Relaxed crystal structures

LiCuAl6 (Fm-3m), relaxed in r2SCAN:
{"group": "Fm-3m", "cell": {"a": 7.878}, "sites": [["Li", "4a", 0, 0, 0], ["Cu", "4b", 0.5, 0.5, 0.5], ["Al", "24d", 0, 0.25, 0.25]]}

LiScAl6 (Fm-3m), relaxed in r2SCAN:
{"group": "Fm-3m", "cell": {"a": 8.109}, "sites": [["Li", "4a", 0, 0, 0], ["Sc", "4b", 0.5, 0.5, 0.5], ["Al", "24d", 0, 0.25, 0.25]]}

LiZnAl6 (Fm-3m), relaxed in PBEsol:
{"group": "Fm-3m", "cell": {"a": 7.988}, "sites": [["Li", "4a", 0, 0, 0], ["Zn", "4b", 0.5, 0.5, 0.5], ["Al", "24d", 0, 0.25, 0.25]]}

Li7Rh (Fm-3m), relaxed in PBEsol:
{"group": "Fm-3m", "cell": {"a": 7.87}, "sites": [["Rh", "4a", 0, 0, 0], ["Li", "4b", 0.5, 0.5, 0.5], ["Li", "24d", 0, 0.25, 0.25]]}

LiCaAl6 (Fm-3m), relaxed in r2SCAN:
{"group": "Fm-3m", "cell": {"a": 8.324}, "sites": [["Li", "4a", 0, 0, 0], ["Ca", "4b", 0.5, 0.5, 0.5], ["Al", "24d", 0, 0.25, 0.25]]}

ScAl7 (Fm-3m), relaxed in PBEsol:
{"group": "Fm-3m", "cell": {"a": 8.122}, "sites": [["Al", "4a", 0, 0, 0], ["Sc", "4b", 0.5, 0.5, 0.5], ["Al", "24d", 0, 0.25, 0.25]]}

ZrTiAl6 (Fm-3m), relaxed in r2SCAN:
{"group": "Fm-3m", "cell": {"a": 8.051}, "sites": [["Zr", "4a", 0, 0, 0], ["Ti", "4b", 0.5, 0.5, 0.5], ["Al", "24d", 0, 0.25, 0.25]]}

Be7B (Fm-3m), relaxed in r2SCAN:
{"group": "Fm-3m", "cell": {"a": 6.256}, "sites": [["B", "4a", 0, 0, 0], ["Be", "4b", 0.5, 0.5, 0.5], ["Be", "24d", 0, 0.25, 0.25]]}

NaScAl6 (Fm-3m), relaxed in PBEsol:
{"group": "Fm-3m", "cell": {"a": 8.242}, "sites": [["Na", "4a", 0, 0, 0], ["Sc", "4b", 0.5, 0.5, 0.5], ["Al", "24d", 0, 0.25, 0.25]]}

LiYAl6 (Fm-3m), relaxed in r2SCAN:
{"group": "Fm-3m", "cell": {"a": 8.315}, "sites": [["Li", "4a", 0, 0, 0], ["Y", "4b", 0.5, 0.5, 0.5], ["Al", "24d", 0, 0.25, 0.25]]}
